Relaxed structures from a DFT study of interstitial H near the interface of amorphous HfO2 on monolayer MoS2

They can include metastable forms and reference structures, such as a clean host or a free molecule. Learned potentials proposed many of the starting structures, and made any amorphous part.

A periodic cell (H9Hf46Mo16O96S32, charge -1), relaxed in r2SCAN+rVV10:
199
Lattice="12.6898 0 0 0 10.9897 0 0 0 19.6023" pbc="T T T"
S 7.765 6.903 1.442
S 1.426 1.401 1.541
S 7.731 1.406 1.509
S 10.947 1.41 1.525
S 6.147 4.107 1.544
S 9.341 4.114 1.525
S 12.54 4.125 1.531
S 1.429 6.878 1.513
S 4.533 6.921 1.516
S 10.945 6.864 1.468
S 12.549 9.649 1.476
S 3.009 9.659 1.514
S 6.156 9.658 1.527
S 9.361 9.667 1.478
S 4.572 1.418 1.567
S 3.015 4.124 1.591
Mo 9.34 0.479 3.043
Mo 6.173 5.999 2.958
Mo 9.327 5.983 3.024
Mo 7.76 8.716 3.024
Mo 10.951 8.712 3.007
Mo 2.99 0.469 3.105
Mo 6.169 0.472 3.094
Mo 12.52 0.466 3.074
Mo 1.417 3.216 3.124
Mo 7.729 3.211 3.111
Mo 10.937 3.23 3.089
Mo 3.005 5.979 3.1
Mo 12.525 5.973 3.06
Mo 1.423 8.715 3.054
Mo 4.582 8.728 3.08
Mo 4.612 3.218 3.172
S 7.766 1.369 4.638
S 10.901 1.378 4.628
S 9.343 4.169 4.627
S 12.509 4.165 4.644
S 1.411 6.896 4.635
S 4.64 6.864 4.614
S 7.736 6.875 4.573
S 10.905 6.892 4.567
S 2.991 9.61 4.646
S 6.194 9.612 4.631
S 9.358 9.599 4.551
S 12.519 9.602 4.586
S 1.385 1.364 4.651
S 4.583 1.354 4.681
S 3 4.16 4.692
S 6.209 3.971 4.859
H 6.271 2.839 5.759
H 8.998 10.109 6.657
H 11.296 7.454 6.87
H 8.984 3.409 7.136
O 2.46 2.066 7.24
O 11.869 10.677 7.266
O 9.117 10.778 7.343
O 12.019 2.589 7.352
H 6.241 5.469 7.384
O 12.126 7.529 7.36
Hf 10.682 1.202 7.516
O 6.667 6.326 7.549
O 1.54 4.776 7.612
O 3.6 6.635 7.63
O 5.277 3.901 7.812
O 4.268 9.808 7.82
O 8.914 2.826 7.913
O 1.867 9.793 7.969
Hf 3.06 0.532 8.316
O 5.125 1.103 8.264
Hf 0.996 2.866 8.346
Hf 3.54 4.744 8.263
O 10.978 4.998 8.345
Hf 12.621 9.301 8.399
O 7.524 8.981 8.478
Hf 6.551 2.6 8.635
Hf 0.058 5.836 8.561
Hf 3.215 8.234 8.633
Hf 5.942 10.22 8.838
O 1.259 7.521 9.067
O 7.463 0.68 9.236
O 1.002 1.12 9.297
Hf 7.163 7.05 9.257
O 10.423 0.728 9.423
O 9.073 6.434 9.424
O 10.67 8.852 9.408
Hf 9.064 10.065 9.391
O 2.936 3.209 9.586
O 7.438 4.408 9.552
Hf 9.569 4.401 9.602
O 5.256 8.093 9.574
O 0.55 4.27 9.905
O 3.651 5.568 10.154
O 3.129 0.19 10.321
O 12.153 6.555 10.444
O 0.402 9.714 10.358
O 5.917 2.541 10.51
O 11.088 3.196 10.577
O 3.02 8.304 10.766
O 8.404 8.543 10.846
O 5.752 10.579 10.773
Hf 10.176 7.357 10.936
O 8.526 2.655 11.003
O 6.459 6.228 11.09
Hf 1.13 0.527 11.189
Hf 0.838 7.946 11.176
Hf 10.277 1.568 11.307
Hf 4.579 6.975 11.297
O 8.842 10.934 11.304
Hf 7.071 1.07 11.414
Hf 2.899 4.008 11.438
O 10.22 5.343 11.378
Hf 6.807 4.164 11.544
Hf 12.162 4.682 11.633
Hf 3.999 10.191 11.851
O 1.472 5.444 11.967
O 1.753 2.309 12.091
O 11.604 8.272 12.128
O 12.012 0.764 12.194
O 4.845 4.261 12.269
O 5.206 8.609 12.484
O 2.035 10.248 12.488
Hf 8.227 9.303 12.758
O 6.824 2.439 13.03
O 8.165 4.683 13.019
O 9.25 7.399 12.984
O 1.476 7.893 13.035
O 4.501 0.62 13.055
O 3.724 6.562 13.137
O 7.103 10.887 13.173
O 9.777 1.698 13.291
O 12.277 3.587 13.366
O 9.922 9.84 13.517
O 12.165 6.161 13.649
O 2.752 4.034 13.68
Hf 1.759 6.082 13.99
Hf 11.15 0.365 14.136
Hf 1.294 2.604 14.138
Hf 11.029 7.948 14.06
O 5.995 5.965 14.179
Hf 8.507 3.021 14.274
Hf 5.003 7.761 14.334
Hf 5.871 0.89 14.448
Hf 4.614 4.478 14.439
Hf 8.03 6.291 14.382
O 7.163 8.323 14.39
Hf 1.575 9.461 14.383
O 12.225 9.596 14.547
O 1.68 0.548 14.662
O 3.527 9.103 14.837
O 4.758 2.508 15.12
O 9.972 6.174 15.127
Hf 11.54 4.786 15.17
O 12.416 1.768 15.342
O 0.911 4.572 15.321
O 1.333 7.543 15.38
O 7.5 1.793 15.531
O 10.159 3.276 15.454
O 7.781 4.532 15.492
O 3.413 5.84 15.47
O 5.682 10.298 15.656
O 10.157 0.541 15.807
O 9.899 8.716 15.868
O 2.234 2.603 16.102
O 11.961 6.559 16.408
O 5.221 7.801 16.361
O 7.828 6.927 16.46
O 5.264 4.51 16.576
Hf 7.061 8.89 16.597
O 1.612 9.684 16.642
Hf 1.252 0.728 16.712
Hf 3.874 9.523 16.846
Hf 11.196 2.095 17.036
Hf 4.207 2.473 17.086
Hf 10.142 7.119 17.103
O 8.054 10.533 17.14
O 11.806 4.095 17.153
Hf 0.795 7.741 17.247
O 3.317 0.539 17.284
Hf 1.199 3.994 17.292
Hf 7.185 5.068 17.319
O 12.047 0.128 17.398
Hf 3.783 6.003 17.444
Hf 10.231 10.192 17.358
Hf 7.72 1.552 17.506
O 1.599 5.936 17.837
O 3.037 7.925 17.789
O 5.772 1.58 17.895
O 11.568 8.477 17.924
O 0.515 2.22 18.004
O 3.224 4.014 18.034
O 7.826 3.435 18.115
O 5.625 9.443 18.133
O 9.723 1.267 18.187
O 9.144 5.663 18.212
O 8.898 8.511 18.229
O 5.657 6.065 18.491
H 5.817 10.291 18.56
H 9.513 4.907 18.686
H 5.811 6.761 19.141
H 8.753 8.32 19.163

A periodic cell (H9Hf46Mo16O96S32, charge -1), relaxed in r2SCAN+rVV10:
199
Lattice="12.6898 0 0 0 10.9897 0 0 0 19.6023" pbc="T T T"
S 7.611 1.457 1.348
S 10.858 6.88 1.442
S 1.341 1.426 1.49
S 4.502 1.442 1.505
S 9.278 4.136 1.5
S 12.429 4.139 1.491
S 2.912 4.18 1.519
S 6.083 4.174 1.496
S 1.343 6.907 1.481
S 7.679 6.935 1.466
S 4.495 6.955 1.518
S 2.953 9.681 1.482
S 6.108 9.706 1.517
S 9.314 9.733 1.511
S 12.489 9.662 1.458
S 10.828 1.373 1.566
Mo 7.659 3.202 3.038
Mo 6.101 6.025 3.038
Mo 9.256 6.004 3.02
Mo 12.434 5.985 3.032
Mo 1.365 8.742 3.028
Mo 10.939 8.699 3.001
Mo 7.697 8.761 3.028
Mo 2.916 0.514 3.051
Mo 12.494 0.455 3.056
Mo 6.146 0.576 3.058
Mo 9.047 0.626 3.053
Mo 10.854 3.242 3.076
Mo 1.328 3.259 3.064
Mo 4.5 3.273 3.061
Mo 2.925 6.013 3.06
Mo 4.518 8.781 3.062
S 9.315 9.681 4.514
S 1.329 1.415 4.594
S 4.51 1.435 4.609
S 10.796 1.365 4.613
S 2.929 4.192 4.626
S 6.103 4.191 4.594
S 9.249 4.173 4.604
S 12.431 4.177 4.615
S 1.336 6.915 4.599
S 4.529 6.938 4.606
S 7.694 6.942 4.583
S 10.839 6.898 4.571
S 12.478 9.616 4.573
S 2.932 9.667 4.609
S 6.129 9.689 4.616
S 7.604 1.494 4.747
H 2.202 2.005 6.326
H 8.996 10.112 6.619
H 11.397 7.467 6.761
H 8.965 3.401 7.119
O 2.491 2.145 7.25
O 12.168 7.542 7.343
O 9.158 10.733 7.346
O 11.921 10.701 7.276
O 12.06 2.573 7.424
H 6.266 5.436 7.368
Hf 10.689 1.2 7.45
O 6.663 6.301 7.556
O 3.599 6.611 7.64
O 1.537 4.738 7.654
O 5.288 3.861 7.799
O 8.929 2.84 7.917
O 4.276 9.81 7.872
O 1.9 9.806 8.005
O 5.127 1.093 8.29
Hf 3.56 4.721 8.257
Hf 3.103 0.499 8.4
O 11.026 4.987 8.362
Hf 12.636 9.311 8.402
Hf 0.928 2.92 8.532
Hf 0.071 5.876 8.549
O 7.544 8.964 8.488
Hf 6.583 2.597 8.64
Hf 3.236 8.213 8.652
Hf 5.976 10.206 8.856
O 1.278 7.531 9.076
O 7.476 0.67 9.228
O 1.086 1.101 9.306
Hf 7.185 7.026 9.253
O 10.425 0.748 9.387
O 9.102 6.424 9.414
O 10.707 8.855 9.408
Hf 9.096 10.061 9.376
O 2.941 3.161 9.572
O 7.454 4.407 9.554
Hf 9.591 4.393 9.602
O 5.275 8.067 9.576
O 0.579 4.306 9.968
O 3.675 5.529 10.15
O 3.181 0.161 10.352
O 12.168 6.561 10.441
O 0.427 9.714 10.365
O 5.947 2.534 10.514
O 11.132 3.198 10.581
O 3.044 8.276 10.777
O 8.434 8.537 10.846
O 5.789 10.561 10.792
Hf 10.193 7.357 10.938
O 8.556 2.656 10.986
O 6.49 6.218 11.095
Hf 1.156 0.499 11.22
Hf 0.852 7.943 11.187
Hf 10.302 1.562 11.287
Hf 4.604 6.947 11.302
O 8.867 10.932 11.295
Hf 7.102 1.065 11.424
O 10.229 5.342 11.383
Hf 2.916 3.997 11.451
Hf 6.835 4.158 11.556
Hf 12.164 4.706 11.687
Hf 4.05 10.165 11.896
O 1.496 5.442 11.983
O 1.78 2.295 12.088
O 11.623 8.269 12.129
O 12.035 0.755 12.179
O 4.865 4.257 12.264
O 5.248 8.58 12.483
O 2.071 10.231 12.495
Hf 8.244 9.292 12.759
O 6.856 2.432 13.034
O 8.193 4.671 13.029
O 9.271 7.392 12.987
O 1.489 7.887 13.044
O 4.542 0.608 13.072
O 3.743 6.555 13.136
O 7.137 10.885 13.185
O 9.799 1.699 13.275
O 12.297 3.571 13.373
O 9.94 9.832 13.514
O 12.169 6.142 13.63
O 2.779 4.023 13.674
Hf 1.789 6.08 14.001
Hf 11.164 0.365 14.132
Hf 1.316 2.595 14.147
Hf 11.042 7.949 14.07
O 6.021 5.95 14.171
Hf 8.53 3.011 14.298
Hf 5.028 7.742 14.344
Hf 4.639 4.47 14.447
Hf 8.056 6.285 14.391
O 7.184 8.313 14.392
Hf 1.593 9.451 14.398
Hf 5.915 0.886 14.476
O 12.245 9.598 14.536
O 1.702 0.542 14.656
O 3.556 9.099 14.825
O 4.782 2.501 15.118
O 9.995 6.172 15.134
Hf 11.559 4.786 15.183
O 12.438 1.761 15.338
O 0.934 4.573 15.319
O 1.347 7.537 15.384
O 10.189 3.272 15.454
O 7.804 4.531 15.501
O 3.44 5.843 15.464
O 7.526 1.79 15.564
O 5.704 10.291 15.668
O 10.18 0.535 15.798
O 9.931 8.709 15.866
O 2.251 2.6 16.096
O 11.983 6.557 16.41
O 5.243 7.791 16.359
O 7.856 6.929 16.467
O 5.284 4.512 16.569
Hf 7.086 8.885 16.613
O 1.634 9.679 16.634
Hf 1.271 0.723 16.712
Hf 3.901 9.522 16.846
Hf 11.219 2.091 17.039
Hf 4.221 2.47 17.085
Hf 10.168 7.121 17.122
O 8.075 10.533 17.131
O 11.83 4.093 17.154
O 3.334 0.532 17.273
Hf 1.22 3.993 17.295
Hf 7.207 5.071 17.33
Hf 0.818 7.739 17.26
O 12.071 0.123 17.389
Hf 3.806 6.003 17.447
Hf 10.25 10.194 17.358
Hf 7.727 1.543 17.565
O 1.623 5.933 17.834
O 3.057 7.923 17.78
O 5.771 1.585 17.892
O 11.598 8.476 17.924
O 0.537 2.216 17.994
O 3.243 4.014 18.025
O 7.841 3.435 18.114
O 5.648 9.402 18.136
O 9.75 1.26 18.175
O 9.164 5.653 18.203
O 8.935 8.521 18.234
O 5.673 6.068 18.488
H 9.523 4.928 18.73
H 5.844 10.189 18.663
H 5.828 6.744 19.16
H 8.839 8.475 19.196

A periodic cell (H9Hf46Mo16O96S32, charge +1), relaxed in r2SCAN+rVV10:
199
Lattice="12.6898 0 0 0 10.9897 0 0 0 19.6023" pbc="T T T"
S 1.417 1.446 1.529
S 7.74 1.446 1.499
S 4.568 1.451 1.533
S 10.94 1.454 1.528
S 6.154 4.186 1.514
S 9.356 4.172 1.513
S 12.531 4.175 1.52
S 1.423 6.934 1.509
S 7.742 6.938 1.494
S 10.936 6.918 1.474
S 4.554 6.962 1.549
S 3.011 9.703 1.518
S 6.158 9.701 1.536
S 9.347 9.714 1.498
S 12.542 9.695 1.477
S 2.993 4.189 1.557
Mo 9.337 6.021 3.041
Mo 10.948 8.762 3.015
Mo 2.99 0.531 3.095
Mo 6.167 0.536 3.084
Mo 9.334 0.539 3.06
Mo 12.518 0.515 3.072
Mo 1.41 3.269 3.105
Mo 4.586 3.278 3.097
Mo 7.755 3.278 3.057
Mo 10.938 3.281 3.089
Mo 2.994 6.026 3.098
Mo 6.164 6.028 3.061
Mo 12.521 6.02 3.057
Mo 1.42 8.767 3.056
Mo 4.583 8.784 3.096
Mo 7.75 8.77 3.053
S 1.385 1.422 4.639
S 4.583 1.442 4.649
S 10.91 1.431 4.638
S 7.752 1.456 4.629
S 6.189 4.208 4.621
S 9.335 4.204 4.621
S 12.513 4.213 4.643
S 1.404 6.944 4.633
S 4.596 6.944 4.639
S 7.758 6.941 4.61
S 10.915 6.941 4.577
S 2.985 9.682 4.646
S 6.185 9.69 4.645
S 9.36 9.66 4.559
S 12.52 9.653 4.589
S 3.008 4.197 4.666
H 9.08 10.146 6.649
H 11.32 7.343 6.924
H 9.062 3.318 7.139
O 2.608 1.965 7.18
H 4.651 2.768 7.23
O 11.957 10.629 7.28
O 12.18 2.562 7.385
O 3.439 6.782 7.447
O 12.169 7.435 7.377
O 9.204 10.787 7.361
O 5.208 3.515 7.537
H 6.403 5.305 7.513
Hf 10.825 1.18 7.567
O 1.687 4.805 7.647
O 4.287 9.718 7.835
O 9.01 2.757 7.933
O 5.929 6.005 7.977
O 1.881 9.713 8.002
O 5.187 1.003 8.25
Hf 3.724 4.968 8.181
Hf 3.086 0.408 8.305
Hf 1.218 2.859 8.297
O 11.04 4.938 8.401
O 7.526 8.912 8.431
Hf 12.632 9.219 8.433
Hf 0.122 5.782 8.59
Hf 6.676 2.418 8.71
Hf 3.208 8.191 8.722
Hf 5.945 10.126 8.874
O 1.256 7.48 9.128
O 7.506 0.614 9.23
O 1.16 1.133 9.291
Hf 7.101 7.029 9.322
O 10.497 0.655 9.448
O 8.998 6.359 9.364
O 10.669 8.779 9.38
Hf 9.087 10.018 9.373
O 3.119 3.331 9.452
O 7.393 4.301 9.484
Hf 9.573 4.342 9.601
O 5.265 8.097 9.633
O 0.725 4.207 9.996
O 3.594 5.761 10.009
O 3.195 0.09 10.299
O 12.129 6.496 10.433
O 0.416 9.68 10.371
O 5.92 2.464 10.515
O 11.12 3.173 10.572
O 8.376 8.492 10.805
O 5.82 10.544 10.81
O 8.538 2.608 10.944
Hf 10.152 7.307 10.913
O 3.029 8.254 10.89
O 6.505 6.221 11.102
Hf 1.161 0.485 11.188
Hf 0.824 7.878 11.22
Hf 10.309 1.535 11.303
Hf 2.734 4.043 11.288
O 8.858 10.886 11.291
O 10.186 5.302 11.36
Hf 4.569 6.865 11.416
Hf 7.098 1.033 11.476
Hf 6.76 4.14 11.521
Hf 12.147 4.669 11.643
Hf 4.03 10.114 11.85
O 1.454 5.577 11.939
O 1.77 2.317 12.028
O 4.765 4.476 12.095
O 11.564 8.231 12.094
O 12.041 0.752 12.194
O 5.278 8.555 12.473
O 2.076 10.271 12.511
Hf 8.222 9.28 12.746
O 4.546 0.56 13.047
O 6.781 2.463 13.006
O 8.12 4.673 12.993
O 9.23 7.381 12.96
O 1.415 7.924 13.082
O 7.165 10.903 13.232
O 9.764 1.686 13.266
O 12.291 3.578 13.343
O 3.701 6.621 13.262
O 9.921 9.819 13.505
O 2.731 4.061 13.597
O 12.141 6.147 13.633
Hf 1.734 6.096 14.012
Hf 11.147 0.358 14.137
Hf 1.31 2.608 14.12
Hf 11.014 7.95 14.05
O 5.971 5.985 14.178
Hf 8.499 3.025 14.259
Hf 4.566 4.518 14.426
Hf 8.018 6.282 14.374
Hf 5.048 7.83 14.372
O 7.192 8.326 14.41
Hf 1.576 9.478 14.403
Hf 5.854 0.879 14.467
O 12.217 9.594 14.543
O 1.688 0.563 14.663
O 3.527 9.113 14.851
O 4.748 2.533 15.083
O 9.961 6.186 15.117
Hf 11.526 4.789 15.169
O 12.417 1.773 15.326
O 0.892 4.563 15.302
O 10.152 3.278 15.43
O 1.351 7.544 15.409
O 7.497 1.801 15.511
O 7.782 4.534 15.485
O 3.334 5.737 15.526
O 5.685 10.252 15.639
O 10.152 0.546 15.802
O 9.891 8.725 15.873
O 2.243 2.622 16.083
O 11.954 6.567 16.399
O 5.214 7.784 16.398
O 7.823 6.926 16.466
O 5.259 4.512 16.575
Hf 7.074 8.894 16.62
Hf 1.26 0.741 16.709
O 1.61 9.694 16.655
Hf 3.863 9.52 16.867
Hf 11.202 2.098 17.024
Hf 4.21 2.493 17.064
O 11.799 4.099 17.146
Hf 10.134 7.123 17.099
O 8.055 10.545 17.152
O 3.323 0.549 17.272
Hf 1.199 4.006 17.278
Hf 7.173 5.073 17.312
Hf 0.788 7.742 17.264
O 12.048 0.137 17.393
Hf 10.234 10.197 17.355
Hf 7.731 1.57 17.482
Hf 3.771 5.995 17.463
O 3.029 7.924 17.818
O 5.779 1.576 17.86
O 1.581 5.935 17.868
O 11.558 8.478 17.937
O 0.522 2.233 17.995
O 7.809 3.445 18.131
O 3.22 4.004 18.054
O 5.625 9.475 18.143
O 9.728 1.285 18.184
O 9.142 5.666 18.216
O 8.888 8.515 18.237
O 5.652 6.064 18.518
H 5.813 10.356 18.504
H 9.52 4.881 18.629
H 5.819 6.843 19.062
H 8.752 8.323 19.171

A periodic cell (H9Hf46Mo16O96S32, charge -1), relaxed in r2SCAN+rVV10:
199
Lattice="12.6898 0 0 0 10.9897 0 0 0 19.6023" pbc="T T T"
S 7.773 6.95 1.407
S 10.98 6.983 1.43
S 9.436 9.823 1.383
S 12.599 9.784 1.437
S 1.463 1.535 1.516
S 7.74 1.508 1.505
S 10.976 1.539 1.498
S 9.382 4.218 1.491
S 6.184 4.253 1.514
S 12.568 4.254 1.5
S 1.471 7.019 1.495
S 3.068 9.788 1.535
S 4.608 1.527 1.556
S 3.035 4.286 1.555
S 4.6 7.068 1.567
S 6.162 9.809 1.553
Mo 7.841 8.824 2.854
Mo 10.985 8.85 2.949
Mo 9.37 0.597 3.012
Mo 12.55 0.599 3.042
Mo 6.216 6.106 3.047
Mo 9.368 6.087 2.987
Mo 12.557 6.101 3.029
Mo 1.446 8.853 3.038
Mo 3.013 0.625 3.102
Mo 6.17 0.604 3.145
Mo 7.782 3.347 3.053
Mo 1.442 3.358 3.092
Mo 4.614 3.368 3.099
Mo 10.971 3.356 3.067
Mo 3.03 6.12 3.098
Mo 4.623 8.893 3.151
S 10.935 7.033 4.518
S 7.806 7.089 4.528
S 9.343 9.709 4.476
S 1.395 1.515 4.626
S 7.812 1.529 4.625
S 10.925 1.491 4.601
S 6.227 4.293 4.622
S 9.368 4.293 4.599
S 12.538 4.298 4.623
S 1.425 7.033 4.619
S 4.644 7.012 4.646
S 12.526 9.736 4.554
S 2.978 9.774 4.649
S 4.586 1.558 4.67
S 3.032 4.287 4.664
S 6.049 9.873 4.91
H 5.086 10.426 5.754
H 8.977 10.088 6.642
H 11.33 7.41 6.847
H 8.968 3.371 7.144
O 2.467 2.003 7.249
O 11.877 10.635 7.283
O 9.123 10.736 7.343
O 12.03 2.546 7.366
H 6.271 5.402 7.381
O 12.143 7.476 7.365
Hf 10.689 1.161 7.515
O 6.674 6.27 7.547
O 1.555 4.721 7.621
O 3.611 6.581 7.623
O 5.295 3.826 7.78
O 4.271 9.744 7.846
O 8.906 2.784 7.918
O 1.873 9.731 7.983
Hf 3.562 4.687 8.249
Hf 3.06 0.471 8.331
O 5.134 1.039 8.265
Hf 1.01 2.813 8.355
O 10.987 4.945 8.361
Hf 12.625 9.249 8.411
O 7.524 8.934 8.486
Hf 6.556 2.548 8.65
Hf 0.067 5.782 8.567
Hf 3.22 8.166 8.651
Hf 5.944 10.166 8.867
O 1.267 7.46 9.081
O 7.464 0.629 9.247
O 1.014 1.066 9.308
Hf 7.164 6.997 9.257
O 10.418 0.693 9.422
O 9.075 6.386 9.427
O 10.674 8.809 9.414
Hf 9.068 10.021 9.392
O 2.956 3.161 9.582
O 7.433 4.364 9.559
Hf 9.568 4.355 9.612
O 5.26 8.036 9.588
O 0.574 4.219 9.926
O 3.653 5.528 10.138
O 3.138 0.137 10.335
O 12.147 6.505 10.444
O 0.411 9.657 10.369
O 5.917 2.494 10.519
O 11.092 3.153 10.585
O 3.025 8.248 10.786
O 8.407 8.5 10.85
O 5.761 10.533 10.799
Hf 10.174 7.313 10.942
O 8.527 2.613 11.007
O 6.47 6.184 11.098
Hf 1.131 0.475 11.202
Hf 0.841 7.884 11.188
Hf 10.28 1.524 11.314
Hf 4.584 6.911 11.313
O 8.846 10.89 11.31
Hf 7.078 1.028 11.43
Hf 2.877 3.974 11.426
O 10.216 5.298 11.387
Hf 6.803 4.122 11.553
Hf 12.159 4.64 11.64
Hf 4.001 10.135 11.867
O 1.467 5.428 11.966
O 1.749 2.267 12.091
O 11.603 8.221 12.134
O 12.011 0.717 12.201
O 4.832 4.24 12.257
O 5.214 8.556 12.488
O 2.04 10.207 12.503
Hf 8.223 9.258 12.763
O 6.817 2.401 13.038
O 8.161 4.64 13.03
O 9.245 7.356 12.99
O 1.47 7.858 13.05
O 4.503 0.562 13.074
O 3.718 6.524 13.153
O 7.112 10.851 13.192
O 9.773 1.656 13.297
O 12.277 3.548 13.37
O 9.919 9.794 13.523
O 2.742 3.997 13.673
O 12.162 6.121 13.656
Hf 1.753 6.045 14
Hf 11.143 0.322 14.148
Hf 1.29 2.562 14.143
Hf 11.024 7.909 14.068
O 5.99 5.921 14.182
Hf 8.503 2.982 14.286
Hf 5.002 7.72 14.343
Hf 4.603 4.44 14.439
Hf 8.025 6.251 14.392
O 7.16 8.283 14.397
Hf 1.574 9.421 14.398
Hf 5.87 0.848 14.463
O 12.222 9.554 14.557
O 1.676 0.508 14.671
O 3.531 9.07 14.848
O 4.753 2.472 15.119
O 9.968 6.14 15.134
Hf 11.536 4.75 15.177
O 12.41 1.727 15.345
O 0.906 4.534 15.327
O 1.338 7.503 15.393
O 7.498 1.755 15.546
O 10.157 3.239 15.457
O 7.777 4.493 15.505
O 3.402 5.791 15.477
O 5.685 10.266 15.687
O 10.151 0.497 15.819
O 9.884 8.684 15.884
O 2.227 2.565 16.105
O 11.959 6.527 16.411
O 5.221 7.761 16.362
O 7.821 6.887 16.467
O 5.256 4.472 16.583
Hf 7.067 8.85 16.612
Hf 1.248 0.689 16.72
O 1.612 9.646 16.652
Hf 3.881 9.485 16.861
Hf 11.191 2.058 17.041
Hf 4.2 2.438 17.088
Hf 10.14 7.084 17.11
O 11.799 4.059 17.159
O 8.049 10.498 17.173
O 3.314 0.501 17.288
Hf 1.192 3.957 17.298
Hf 7.172 5.034 17.33
Hf 0.793 7.705 17.259
O 12.042 0.092 17.407
Hf 3.773 5.961 17.449
Hf 10.223 10.157 17.382
Hf 7.709 1.518 17.523
O 1.591 5.898 17.849
O 3.035 7.885 17.796
O 5.763 1.562 17.904
O 11.566 8.443 17.932
O 0.51 2.183 18.008
O 3.214 3.972 18.041
O 7.812 3.404 18.132
O 9.718 1.245 18.192
O 9.145 5.619 18.2
O 8.892 8.464 18.24
O 5.635 9.339 18.157
O 5.634 6.038 18.503
H 9.513 4.859 18.668
H 5.836 10.116 18.699
H 5.781 6.773 19.113
H 8.731 8.276 19.173
